Relaxed crystal structures

PaRu3B (Pm-3m), relaxed in r2SCAN:
{"group": "Pm-3m", "cell": {"a": 4.174}, "sites": [["Pa", "1a", 0, 0, 0], ["B", "1b", 0.5, 0.5, 0.5], ["Ru", "3c", 0, 0.5, 0.5]]}

PaOs3B (Pm-3m), relaxed in r2SCAN:
{"group": "Pm-3m", "cell": {"a": 4.207}, "sites": [["Pa", "1a", 0, 0, 0], ["B", "1b", 0.5, 0.5, 0.5], ["Os", "3c", 0, 0.5, 0.5]]}

PaPd3B (Pm-3m), no spin, relaxed in r2SCAN:
{"group": "Pm-3m", "cell": {"a": 4.331}, "sites": [["Pa", "1a", 0, 0, 0], ["B", "1b", 0.5, 0.5, 0.5], ["Pd", "3c", 0, 0.5, 0.5]]}

PaRu3Be (Pm-3m), no spin, relaxed in r2SCAN:
{"group": "Pm-3m", "cell": {"a": 4.205}, "sites": [["Pa", "1a", 0, 0, 0], ["Be", "1b", 0.5, 0.5, 0.5], ["Ru", "3c", 0, 0.5, 0.5]]}

PaIr3Be (Pm-3m), relaxed in r2SCAN:
{"group": "Pm-3m", "cell": {"a": 4.259}, "sites": [["Pa", "1a", 0, 0, 0], ["Be", "1b", 0.5, 0.5, 0.5], ["Ir", "3c", 0, 0.5, 0.5]]}

LiPaO3 (Pm-3m), relaxed in r2SCAN:
{"group": "Pm-3m", "cell": {"a": 4.321}, "sites": [["Li", "1a", 0, 0, 0], ["Pa", "1b", 0.5, 0.5, 0.5], ["O", "3c", 0, 0.5, 0.5]]}
